Relaxed structures from a DFT study of interstitial H in amorphous In2O3

They can include metastable forms and reference structures, such as a clean host or a free molecule. Learned potentials proposed many of the starting structures, and made any amorphous part.

A periodic cell (HIn72O108, charge +1), relaxed in HSE06:
181
Lattice="13.4645 0 0 0 13.4645 0 0 0 13.4645" pbc="T T T"
O 2.918 1.954 0.143
O 0.578 4.285 0.093
O 8.404 1.687 0.191
In 0.91 0.654 0.314
In 13.368 6.514 0.33
In 7.142 13.429 0.329
In 10.389 1.03 0.417
In 7.672 5.159 0.411
In 4.758 3.034 0.547
In 3.927 13.451 0.54
O 4.189 7.879 0.621
O 5.575 11.983 0.648
O 11.37 5.787 0.652
In 10.375 7.703 0.69
In 8.816 10.62 0.762
In 3.275 6.029 0.935
O 12.347 0.341 1.045
In 6.303 7.835 0.972
O 12.426 8.244 1.034
O 2.073 12.524 0.984
O 11.375 2.893 1.084
O 9.895 12.514 1.227
O 8.463 7.003 1.381
O 5.947 5.791 1.501
O 13.028 10.954 1.643
O 10.092 9.463 1.836
O 2.034 9.264 1.897
O 3.435 4.162 1.979
In 1.299 3.858 2.099
O 8.825 4.372 2.137
O 1.218 5.964 2.072
O 0.955 1.797 2.192
O 6.014 3.001 2.247
In 10.984 4.599 2.285
O 7.24 0.448 2.356
In 8.121 2.468 2.437
In 11.694 12.293 2.425
O 4.051 0.812 2.48
O 5.826 9.032 2.648
In 5.883 11.107 2.592
In 1.683 11.235 2.573
O 7.973 11.1 2.74
O 9.972 1.364 2.769
In 12.277 1.773 2.761
In 12.576 9.19 2.845
In 3.819 8.801 2.985
In 5.168 4.947 3.208
O 3.74 6.662 3.159
O 3.816 10.979 3.152
O 12.74 3.783 3.289
In 8.896 13.012 3.26
In 8.497 6.305 3.369
In 2.403 1.241 3.716
In 5.68 1.229 3.685
O 10.502 5.929 3.784
O 12.53 0.078 3.861
In 1.806 6.849 3.89
In 9.3 9.743 3.891
O 10.414 11.656 3.981
O 1.928 12.734 4.121
O 0.041 7.823 4.18
O 0.2 10.684 4.228
O 11.14 8.94 4.348
O 5.891 12.469 4.28
O 6.905 5.579 4.394
O 8.176 8.093 4.382
O 7.366 2.224 4.519
O 1.826 3.062 4.534
O 2.671 8.745 4.843
In 3.85 12.154 4.894
O 4.869 3.931 4.986
In 11.626 7.109 5.136
O 4.161 0.84 5.202
In 0.018 3.844 5.297
In 0.106 12.556 5.37
O 8.61 13.188 5.409
O 1.6 5.513 5.501
In 6.88 4.023 5.733
O 5.633 9.977 5.664
In 6.749 8.225 5.808
In 0.661 9.334 5.774
In 6.925 11.659 5.898
In 3.105 4.059 5.958
O 8.626 10.522 5.994
O 12.413 5.398 6.113
In 10.283 12.03 6.061
O 12.008 2.674 6.196
In 8.405 1.527 6.372
O 8.919 3.527 6.407
O 1.163 0.517 6.508
O 5.051 7.321 6.628
In 3.878 9.134 6.621
In 10.736 4.326 6.729
O 10.082 6.523 6.777
O 12.855 7.936 6.795
O 3.419 11.475 6.778
O 11.957 13.062 6.766
O 6.53 2.298 7.143
In 4.775 1.13 7.177
O 0.531 11.034 7.198
In 1.186 6.519 7.306
O 3.594 2.764 7.443
O 1.937 8.502 7.379
O 10.835 10.704 7.526
In 13.04 1.444 7.578
O 6.909 5.145 7.631
O 6.191 12.72 7.557
O 7.744 8.349 7.662
O 2.975 5.394 7.84
O 0.718 3.337 8.047
In 1.925 12.667 7.954
In 8.472 6.505 8.087
O 8.904 0.753 8.23
In 11.616 7.066 8.23
In 9.132 9.792 8.161
In 4.971 6.028 8.268
O 4.564 9.602 8.551
In 12.293 11.705 8.575
O 3.78 0.108 8.719
In 4.653 11.606 8.712
O 10.95 4.979 8.759
In 6.863 3.332 8.934
O 13.462 6.317 9
In 2.648 3.61 9.058
In 1.251 9.584 9.054
O 0.236 13.338 9.077
O 11.99 2.111 9.347
O 10.362 8.325 9.28
In 7.408 13.116 9.355
In 12.902 4.181 9.47
O 2.411 11.275 9.539
O 8.562 11.268 9.539
O 5.199 4.307 9.634
O 12.84 10.004 9.805
In 10.08 1.411 9.865
O 6.313 1.55 10.027
O 8.391 6.258 10.112
O 11.172 12.864 10.083
O 8.639 3.166 10.173
O 4.877 6.814 10.167
O 2.28 8.248 10.27
In 4.396 8.753 10.412
O 5.73 12.244 10.465
O 3.144 2.4 10.629
O 1.399 4.617 10.601
In 4.465 0.805 10.738
In 9.851 4.874 10.653
O 6.461 9.252 10.812
In 12.817 0.579 10.873
In 1.105 6.7 10.912
O 8.61 0.393 11.019
In 11.476 8.797 11.035
O 11.823 4.489 11.218
In 9.644 11.934 11.192
In 7.869 7.913 11.448
In 5.372 5.295 11.503
In 2.212 11.563 11.593
In 7.476 2.159 11.783
O 12.784 7.344 11.755
O 11.109 1.548 11.961
O 3.94 10.091 12.031
O 3.398 13.103 12.019
O 0.408 1.947 12.143
In 2.114 3.344 12.196
O 9.796 8.098 12.188
O 11.009 10.623 12.194
In 6.067 10.799 12.166
O 0.307 12.649 12.165
O 1.106 10.035 12.42
O 6.499 3.812 12.645
O 6.703 6.612 12.554
In 12.314 3.278 12.749
O 9.377 4.782 12.69
O 8.034 11.845 12.68
O 3.821 4.649 12.78
O 5.632 1.175 12.919
O 1.831 6.932 12.968
In 12.867 10.963 13.031
H 10.171 5.122 13.17
In 2.564 8.918 13.322
O 7.232 9.432 13.458

A periodic cell (HIn72O108, charge +1), relaxed in r2SCAN:
181
Lattice="13.4645 0 0 0 13.4645 0 0 0 13.4645" pbc="T T T"
O 0.571 4.324 0.095
O 8.388 1.681 0.236
O 2.833 1.944 0.174
In 7.087 0.026 0.272
In 7.756 5.118 0.338
In 13.422 6.618 0.309
In 0.859 0.662 0.367
In 10.395 1.055 0.429
In 4.724 3.014 0.541
In 10.424 7.724 0.641
O 5.571 11.954 0.643
In 3.882 13.432 0.557
O 4.238 7.876 0.656
In 8.877 10.643 0.708
O 11.503 5.927 0.775
O 12.508 8.517 0.819
In 3.254 6.043 0.931
In 6.372 7.823 0.971
O 2.039 12.505 0.971
O 12.328 0.417 1.111
O 11.365 2.938 1.124
O 9.915 12.522 1.211
O 8.528 6.993 1.302
O 6.104 5.794 1.569
O 13.059 11.018 1.69
O 10.145 9.469 1.819
O 2.051 9.263 1.871
O 3.438 4.17 1.986
O 1.257 6.029 2.037
In 1.28 3.888 2.11
O 0.934 1.818 2.249
O 8.823 4.394 2.158
O 7.198 0.44 2.343
O 5.999 3.007 2.262
In 10.991 4.652 2.287
In 8.112 2.477 2.434
O 4.022 0.79 2.509
In 11.703 12.347 2.451
O 5.887 9.056 2.615
In 5.908 11.144 2.609
In 1.683 11.232 2.586
O 7.999 11.093 2.687
O 9.963 1.374 2.787
In 12.256 1.836 2.834
In 12.535 9.23 2.81
In 3.867 8.812 2.948
O 3.829 10.993 3.132
In 5.175 4.955 3.203
O 3.782 6.672 3.169
In 8.872 13.017 3.238
O 12.77 3.859 3.322
In 8.461 6.294 3.318
In 5.661 1.264 3.694
In 2.388 1.264 3.757
O 10.463 5.902 3.845
O 12.51 0.125 3.927
In 1.827 6.9 3.875
In 9.303 9.773 3.885
O 10.416 11.682 3.99
O 0.013 7.829 4.114
O 1.918 12.734 4.136
O 0.176 10.707 4.24
O 8.191 8.109 4.302
O 5.902 12.483 4.305
O 11.142 8.965 4.351
O 7.368 2.256 4.519
O 6.865 5.729 4.509
O 1.847 3.099 4.566
O 2.664 8.788 4.795
In 3.85 12.17 4.887
O 4.888 3.894 4.966
In 11.621 7.118 5.12
O 4.145 0.85 5.222
In 0.049 3.881 5.351
In 0.111 12.571 5.391
O 8.568 13.187 5.381
O 1.624 5.561 5.485
O 5.659 9.92 5.585
In 6.88 4.05 5.745
In 6.711 8.069 5.693
In 0.66 9.35 5.747
In 6.91 11.623 5.924
In 3.134 4.104 5.974
O 8.654 10.534 5.983
In 10.272 12.108 6.079
O 11.997 2.688 6.179
O 12.441 5.446 6.184
In 8.392 1.53 6.358
O 8.902 3.539 6.41
O 1.195 0.538 6.523
O 4.974 7.302 6.582
In 3.899 9.176 6.588
In 10.724 4.344 6.713
O 10.063 6.531 6.743
O 12.86 7.985 6.788
O 3.437 11.475 6.787
O 11.975 13.109 6.808
In 4.772 1.123 7.197
O 6.531 2.29 7.155
O 0.539 11.05 7.231
In 1.197 6.545 7.3
O 1.962 8.536 7.337
O 3.634 2.795 7.457
O 10.847 10.736 7.513
In 13.069 1.477 7.582
O 6.877 5.158 7.647
O 7.697 8.322 7.587
O 6.186 12.724 7.58
O 2.973 5.432 7.861
O 0.743 3.377 7.993
In 9.139 9.761 8.043
In 1.943 12.687 7.982
O 8.959 0.613 8.148
In 8.477 6.505 8.099
In 11.619 7.041 8.194
In 4.972 6.08 8.271
O 4.689 9.624 8.52
In 12.296 11.736 8.583
O 3.782 0.132 8.774
O 10.948 4.998 8.76
In 4.644 11.64 8.761
In 6.801 3.354 8.948
O 0.005 6.342 8.996
In 1.204 9.59 9.004
In 2.707 3.63 9.09
O 0.268 13.336 9.147
O 10.31 8.302 9.215
O 12.023 2.126 9.349
In 7.397 13.185 9.381
In 12.91 4.194 9.453
O 2.433 11.236 9.548
O 5.089 4.341 9.63
O 8.46 11.156 9.552
In 10.091 1.415 9.758
O 12.819 10.024 9.823
O 8.722 3.177 9.918
O 6.368 1.606 10.109
O 8.349 6.228 10.125
O 2.276 8.197 10.143
H 7.238 10.034 10.083
O 11.15 12.861 10.062
O 5.092 6.921 10.173
In 4.302 8.768 10.33
O 5.77 12.247 10.507
O 1.397 4.605 10.584
O 6.71 9.408 10.649
O 3.129 2.383 10.671
In 9.869 4.898 10.713
In 12.77 0.575 10.931
In 4.53 0.856 10.857
In 1.101 6.688 10.893
O 8.658 0.434 11.005
In 11.445 8.776 10.964
O 11.87 4.592 11.224
In 9.624 11.938 11.173
In 5.334 5.3 11.518
In 7.91 7.869 11.462
In 2.005 11.692 11.552
O 12.808 7.395 11.731
In 7.844 2.481 11.81
O 11.074 1.6 11.959
O 4.08 9.992 12.001
O 3.404 13.029 12.002
O 9.868 7.892 12.106
O 0.353 1.949 12.181
In 2.062 3.337 12.216
O 10.903 10.547 12.222
In 6.046 10.842 12.232
O 0.148 12.57 12.244
O 1.16 10.004 12.358
O 9.094 4.192 12.498
O 6.697 6.612 12.552
O 6.364 3.775 12.659
O 8.009 11.873 12.665
In 12.254 3.352 12.768
O 3.758 4.683 12.777
O 1.878 6.984 12.917
O 5.467 1.139 12.999
In 12.828 10.663 13.111
In 2.648 8.959 13.307
O 7.317 9.367 13.318

A periodic cell (HIn72O108, charge +1), relaxed in HSE06:
181
Lattice="13.4645 0 0 0 13.4645 0 0 0 13.4645" pbc="T T T"
O 0.56 4.314 0.072
O 8.378 1.668 0.219
O 2.837 1.96 0.166
In 7.071 0.03 0.273
In 7.737 5.123 0.336
In 13.4 6.642 0.311
In 0.849 0.668 0.359
In 10.378 1.053 0.438
In 4.721 3.03 0.538
In 3.876 13.451 0.548
O 4.218 7.855 0.629
In 10.401 7.743 0.652
In 8.806 10.652 0.748
O 5.562 11.965 0.654
O 11.49 5.96 0.775
O 12.494 8.529 0.843
In 3.24 6.043 0.927
In 6.335 7.818 0.963
O 2.037 12.546 0.994
O 12.319 0.416 1.107
O 11.363 2.939 1.103
O 9.906 12.519 1.225
O 8.504 6.987 1.304
O 6.058 5.788 1.527
O 13.054 11.026 1.708
O 10.082 9.471 1.808
O 2.074 9.304 1.866
O 3.418 4.176 1.975
O 1.237 6.018 2.038
In 1.264 3.89 2.057
O 8.82 4.38 2.129
O 0.931 1.833 2.232
O 7.206 0.447 2.337
O 5.984 3 2.261
In 10.975 4.653 2.25
In 8.097 2.482 2.44
In 11.689 12.349 2.446
O 4.023 0.795 2.505
O 5.837 9.065 2.596
In 5.881 11.142 2.613
In 1.696 11.258 2.591
O 7.972 11.101 2.721
O 9.95 1.377 2.77
In 12.251 1.829 2.805
In 12.575 9.232 2.821
In 3.84 8.812 2.973
In 5.178 4.955 3.191
O 3.759 6.673 3.155
O 3.817 10.995 3.179
In 8.87 13.02 3.235
O 12.75 3.839 3.29
In 8.469 6.306 3.313
In 5.664 1.243 3.682
In 2.391 1.277 3.722
O 10.47 5.935 3.784
O 12.506 0.125 3.906
In 1.823 6.863 3.886
In 9.304 9.764 3.883
O 10.406 11.675 3.983
O 0.036 7.833 4.11
O 1.92 12.764 4.134
O 8.169 8.111 4.323
O 11.145 8.944 4.309
O 0.211 10.707 4.26
O 5.893 12.482 4.306
O 6.9 5.632 4.426
O 7.348 2.238 4.519
O 1.832 3.067 4.596
O 2.677 8.752 4.823
In 3.843 12.194 4.904
O 4.874 3.958 4.984
In 11.632 7.107 5.093
O 4.159 0.86 5.222
In 0.027 3.872 5.3
In 0.112 12.585 5.379
O 8.589 13.196 5.38
O 1.615 5.543 5.505
O 5.663 9.962 5.638
In 6.881 4.04 5.732
In 6.756 8.181 5.769
In 0.677 9.341 5.757
In 6.923 11.66 5.924
In 3.12 4.076 5.976
O 8.642 10.539 5.991
O 12.401 5.414 6.106
In 10.28 12.097 6.061
O 12.033 2.686 6.207
In 8.377 1.526 6.362
O 8.918 3.517 6.379
O 1.185 0.511 6.548
O 5.044 7.344 6.627
In 3.908 9.178 6.606
In 10.731 4.318 6.719
O 10.076 6.515 6.752
O 12.883 7.943 6.761
O 3.438 11.484 6.79
O 11.98 13.091 6.787
In 4.763 1.129 7.198
O 6.523 2.291 7.155
O 0.548 11.03 7.24
In 1.235 6.55 7.314
O 1.973 8.535 7.353
O 3.63 2.795 7.468
O 10.847 10.752 7.506
In 13.077 1.464 7.599
O 6.901 5.148 7.637
O 7.757 8.334 7.629
O 6.194 12.726 7.589
O 2.996 5.421 7.859
In 1.939 12.671 7.988
O 0.747 3.334 8.066
In 8.488 6.49 8.083
In 9.175 9.774 8.078
O 8.925 0.626 8.157
In 11.635 7.027 8.177
In 4.994 6.062 8.269
O 4.656 9.641 8.545
In 12.304 11.729 8.575
O 10.972 4.977 8.747
O 3.787 0.128 8.768
In 4.653 11.65 8.761
In 6.808 3.331 8.945
O 0.014 6.322 8.976
In 1.215 9.601 9.007
In 2.683 3.622 9.086
O 0.262 13.324 9.149
O 10.383 8.317 9.208
O 12.003 2.101 9.351
In 7.397 13.176 9.399
In 12.908 4.182 9.463
O 5.147 4.352 9.635
O 2.424 11.248 9.559
O 8.484 11.152 9.574
In 10.085 1.385 9.751
O 12.837 10.028 9.808
O 8.716 3.156 9.92
O 6.369 1.597 10.125
O 8.427 6.254 10.107
H 7.284 10.028 10.116
O 11.15 12.851 10.054
O 5.057 6.911 10.166
O 2.253 8.203 10.16
In 4.283 8.753 10.332
O 5.775 12.231 10.505
O 1.401 4.619 10.593
O 3.152 2.407 10.667
In 9.868 4.858 10.693
O 6.753 9.4 10.669
In 12.758 0.561 10.926
In 4.526 0.863 10.858
In 1.09 6.688 10.898
O 8.668 0.417 11
In 11.466 8.794 10.967
O 11.853 4.548 11.218
In 9.636 11.935 11.187
In 5.328 5.302 11.52
In 7.93 7.852 11.458
In 1.998 11.713 11.544
O 12.803 7.393 11.726
In 7.835 2.49 11.815
O 11.083 1.569 11.978
O 4.098 9.964 11.999
O 3.407 13.031 11.998
O 9.857 7.989 12.131
O 0.364 1.936 12.166
In 2.068 3.34 12.206
O 10.973 10.579 12.183
In 6.043 10.829 12.236
O 0.16 12.584 12.246
O 1.18 10.045 12.397
O 9.054 4.21 12.473
O 6.706 6.612 12.529
O 6.351 3.775 12.66
O 8.007 11.875 12.681
In 12.265 3.314 12.752
O 3.754 4.694 12.772
O 1.849 6.995 12.931
O 5.457 1.14 13.006
In 12.843 10.691 13.126
In 2.65 8.959 13.309
O 7.263 9.388 13.361

A periodic cell (HIn72O108, charge +1), relaxed in r2SCAN:
181
Lattice="13.4645 0 0 0 13.4645 0 0 0 13.4645" pbc="T T T"
O 0.579 4.325 0.127
O 8.419 1.66 0.236
O 2.826 1.969 0.192
In 7.101 0.011 0.251
In 0.909 0.695 0.322
In 7.753 5.121 0.334
In 13.408 6.507 0.348
In 10.43 1.027 0.405
In 4.739 3.01 0.542
In 10.432 7.671 0.639
O 5.584 11.944 0.606
In 3.903 13.426 0.553
O 11.438 5.778 0.665
O 4.205 7.93 0.697
In 8.885 10.638 0.662
In 3.283 6.048 0.954
In 6.365 7.821 0.971
O 12.488 8.274 0.993
O 2.046 12.498 0.953
O 12.367 0.35 1.068
O 11.391 2.884 1.134
O 9.934 12.512 1.196
O 8.527 6.969 1.328
O 6.056 5.788 1.543
O 13.052 10.962 1.625
O 10.121 9.454 1.753
O 1.98 9.221 1.942
O 3.459 4.168 1.998
In 1.318 3.861 2.144
O 1.261 5.998 2.106
O 0.936 1.795 2.245
O 8.816 4.376 2.157
O 7.205 0.424 2.328
O 6.012 2.994 2.26
In 10.977 4.61 2.278
In 8.126 2.45 2.415
In 11.719 12.294 2.434
O 4.02 0.776 2.508
In 5.92 11.125 2.563
In 1.684 11.236 2.562
O 5.913 9.03 2.656
O 8.007 11.095 2.665
O 9.983 1.356 2.792
In 12.277 1.801 2.822
In 12.661 9.172 2.819
In 3.877 8.803 2.94
O 3.836 10.976 3.087
In 5.189 4.939 3.209
O 3.793 6.67 3.193
In 8.887 13.007 3.222
O 12.763 3.851 3.331
In 8.47 6.27 3.33
In 5.67 1.251 3.684
In 2.383 1.227 3.766
In 9.303 9.754 3.793
O 12.517 0.084 3.907
O 10.464 5.816 3.891
In 1.85 6.893 3.918
O 10.418 11.651 3.971
O 1.928 12.697 4.14
O 11.14 8.942 4.231
O 0.175 10.685 4.199
O 0.04 7.805 4.315
O 5.912 12.456 4.277
O 8.256 8.081 4.352
O 7.39 2.236 4.505
O 1.827 3.081 4.533
O 6.864 5.712 4.497
O 2.693 8.8 4.823
In 3.874 12.131 4.868
O 4.921 3.848 4.961
In 11.51 7.156 5.119
O 4.161 0.823 5.215
In 0.053 4.003 5.33
In 0.113 12.557 5.39
O 8.587 13.17 5.371
O 1.689 5.506 5.501
O 5.657 9.924 5.614
In 6.917 4.035 5.733
In 6.727 8.094 5.698
In 0.688 9.363 5.742
In 6.93 11.62 5.903
In 3.159 3.972 5.953
O 8.671 10.531 6.017
In 10.282 12.058 6.055
O 12.037 2.808 6.18
In 8.43 1.524 6.333
O 12.528 5.66 6.292
O 8.945 3.534 6.378
O 1.194 0.562 6.476
O 4.994 7.297 6.586
In 3.884 9.146 6.6
In 10.737 4.403 6.72
O 10.045 6.514 6.746
O 12.346 8.51 6.824
O 3.434 11.461 6.77
O 11.948 13.114 6.793
H 11.784 9.33 7.013
O 6.556 2.284 7.135
In 4.825 1.075 7.19
O 0.547 11.074 7.17
O 1.794 8.418 7.321
In 1.333 6.35 7.386
In 13.102 1.526 7.542
O 3.585 2.676 7.457
O 10.923 10.633 7.464
O 6.928 5.152 7.638
O 7.696 8.34 7.597
O 6.203 12.703 7.571
O 3.095 5.338 7.837
O 0.778 3.49 7.965
In 1.968 12.711 7.956
O 8.974 0.666 8.149
In 8.478 6.54 8.136
In 9.099 9.807 8.111
In 11.611 7.033 8.213
In 5.044 6.064 8.27
O 4.532 9.581 8.539
In 12.31 11.768 8.569
O 3.809 0.102 8.765
O 10.972 5.018 8.77
In 4.667 11.597 8.755
In 6.861 3.328 8.932
O 0.024 6.441 8.973
In 1.229 9.572 9.034
In 2.784 3.61 9.106
O 0.28 13.402 9.064
O 10.303 8.312 9.228
O 12.059 2.175 9.312
In 7.426 13.182 9.376
In 12.937 4.221 9.468
O 2.4 11.259 9.518
O 8.599 11.308 9.494
O 5.144 4.287 9.61
In 10.126 1.446 9.75
O 12.817 10.035 9.788
O 8.762 3.203 9.922
O 6.4 1.594 10.097
O 11.213 12.907 10.054
O 8.346 6.257 10.154
O 4.927 6.816 10.183
O 2.302 8.22 10.189
In 4.385 8.749 10.423
O 5.757 12.274 10.494
O 1.42 4.649 10.566
O 3.158 2.394 10.696
In 9.869 4.934 10.738
In 4.56 0.846 10.839
O 6.447 9.298 10.754
In 12.84 0.646 10.876
In 1.107 6.73 10.931
O 8.692 0.474 11.006
In 11.449 8.8 10.989
O 11.88 4.616 11.22
In 9.663 11.995 11.168
In 5.355 5.263 11.512
In 7.839 7.955 11.46
In 2.176 11.587 11.577
O 12.788 7.391 11.749
In 7.879 2.477 11.812
O 11.107 1.62 11.94
O 3.921 10.093 12.036
O 3.364 13.119 12.006
O 9.824 7.982 12.124
O 0.361 2.02 12.162
In 2.077 3.373 12.221
O 10.947 10.613 12.199
In 6.064 10.811 12.165
O 0.278 12.666 12.157
O 1.084 10.018 12.378
O 9.11 4.186 12.511
O 6.701 6.599 12.557
O 8.029 11.876 12.628
O 6.383 3.756 12.659
In 12.236 3.388 12.781
O 3.773 4.684 12.793
O 5.48 1.142 13.006
O 1.863 6.963 12.965
In 12.841 10.954 13.015
In 2.556 8.954 13.35
O 7.304 9.385 13.369

A periodic cell (HIn72O108, charge +1), relaxed in HSE06:
181
Lattice="13.4645 0 0 0 13.4645 0 0 0 13.4645" pbc="T T T"
O 0.566 4.322 0.115
O 8.41 1.645 0.223
O 2.826 1.978 0.183
In 7.085 0.013 0.254
In 0.903 0.705 0.317
In 7.737 5.123 0.333
In 10.416 1.024 0.417
In 13.383 6.513 0.353
In 4.734 3.022 0.541
In 3.9 13.443 0.549
In 10.415 7.685 0.645
O 5.575 11.953 0.619
O 11.419 5.801 0.659
O 4.182 7.903 0.673
In 8.819 10.645 0.693
In 3.261 6.045 0.954
In 6.329 7.815 0.962
O 12.47 8.261 1.032
O 2.046 12.534 0.971
O 12.363 0.352 1.068
O 11.39 2.885 1.117
O 9.929 12.507 1.206
O 8.508 6.964 1.321
O 6.033 5.788 1.528
O 13.041 10.966 1.627
O 10.061 9.453 1.738
O 2.001 9.261 1.927
O 3.441 4.175 1.99
In 1.3 3.866 2.107
O 8.809 4.36 2.132
O 1.238 5.986 2.121
O 0.932 1.814 2.233
In 10.957 4.61 2.244
O 7.212 0.428 2.325
O 5.994 2.988 2.262
In 8.11 2.452 2.42
In 11.708 12.292 2.427
O 4.019 0.781 2.507
O 5.859 9.043 2.626
In 5.895 11.124 2.57
In 1.693 11.261 2.563
O 7.982 11.1 2.691
O 9.97 1.356 2.774
In 12.271 1.793 2.8
In 12.7 9.173 2.831
In 3.846 8.804 2.955
O 3.822 10.981 3.129
In 5.189 4.939 3.201
O 3.768 6.672 3.185
In 8.887 13.008 3.218
O 12.735 3.83 3.312
In 8.465 6.285 3.316
In 2.385 1.247 3.734
In 5.673 1.233 3.671
O 10.458 5.862 3.819
In 9.307 9.743 3.778
O 12.511 0.08 3.888
In 1.847 6.857 3.941
O 10.408 11.641 3.962
O 1.925 12.732 4.134
O 11.143 8.923 4.194
O 0.211 10.685 4.196
O 0.065 7.813 4.322
O 5.901 12.455 4.281
O 6.895 5.636 4.436
O 8.224 8.094 4.352
O 7.369 2.222 4.505
O 1.814 3.073 4.548
O 2.712 8.771 4.851
In 3.861 12.164 4.876
O 4.907 3.916 4.983
In 11.508 7.146 5.092
O 4.173 0.841 5.213
In 0.03 4.003 5.291
In 0.113 12.57 5.382
O 8.607 13.18 5.366
O 1.673 5.5 5.549
In 6.92 4.027 5.725
In 0.708 9.367 5.744
O 5.676 9.954 5.658
In 6.773 8.181 5.771
In 6.938 11.653 5.905
In 3.147 3.951 5.955
O 8.658 10.547 6.04
In 10.287 12.041 6.038
O 12.075 2.807 6.214
O 12.468 5.618 6.214
In 8.418 1.519 6.335
O 8.962 3.512 6.346
O 1.182 0.545 6.498
O 5.058 7.335 6.643
In 3.908 9.158 6.61
In 10.74 4.38 6.729
O 10.048 6.501 6.756
O 12.354 8.489 6.799
O 3.442 11.477 6.766
O 11.944 13.095 6.774
H 11.8 9.301 6.997
O 6.552 2.287 7.135
O 0.554 11.079 7.144
In 4.819 1.081 7.189
O 1.811 8.442 7.335
In 1.416 6.387 7.424
O 10.934 10.632 7.449
O 3.592 2.682 7.463
In 13.107 1.514 7.563
O 6.956 5.142 7.633
O 7.756 8.351 7.637
O 6.206 12.714 7.574
O 3.123 5.319 7.855
In 1.962 12.701 7.956
O 0.787 3.421 8.053
In 8.489 6.528 8.133
In 9.14 9.819 8.136
O 8.94 0.682 8.159
In 11.623 7.018 8.195
In 5.072 6.038 8.28
O 4.505 9.611 8.555
In 12.317 11.761 8.554
In 4.672 11.615 8.748
O 3.809 0.104 8.757
O 10.996 5.003 8.762
In 6.873 3.302 8.933
O 0.036 6.417 8.934
In 2.744 3.583 9.099
In 1.248 9.578 9.052
O 0.272 13.388 9.064
O 10.37 8.325 9.223
O 12.039 2.151 9.321
In 7.429 13.171 9.391
In 12.932 4.207 9.478
O 2.389 11.272 9.523
O 8.616 11.305 9.51
O 5.211 4.296 9.625
In 10.12 1.418 9.745
O 12.839 10.038 9.764
O 8.76 3.183 9.927
O 11.212 12.896 10.042
O 6.404 1.583 10.116
O 8.419 6.285 10.148
O 4.906 6.805 10.179
O 2.295 8.207 10.196
In 4.395 8.739 10.415
O 5.762 12.26 10.486
O 1.415 4.66 10.579
O 3.183 2.417 10.698
In 9.869 4.9 10.728
In 4.561 0.853 10.841
O 6.45 9.274 10.776
In 12.83 0.629 10.872
In 1.099 6.727 10.939
O 8.702 0.459 11.003
In 11.465 8.816 10.988
O 11.863 4.573 11.218
In 9.673 11.992 11.176
In 5.349 5.263 11.517
In 7.851 7.947 11.47
In 2.194 11.593 11.573
O 12.785 7.393 11.737
In 7.871 2.482 11.819
O 11.12 1.583 11.962
O 3.926 10.076 12.024
O 3.389 13.11 12.005
O 0.373 2.011 12.146
O 9.814 8.072 12.146
In 2.081 3.376 12.214
O 11.014 10.644 12.155
In 6.057 10.801 12.162
O 0.299 12.681 12.157
O 1.105 10.05 12.4
O 9.073 4.196 12.492
O 6.705 6.595 12.544
O 8.024 11.876 12.64
O 6.372 3.755 12.667
In 12.249 3.349 12.767
O 3.767 4.691 12.792
O 5.472 1.144 13.019
O 1.829 6.969 12.982
In 12.864 10.986 13.019
In 2.556 8.949 13.344
O 7.253 9.399 13.396
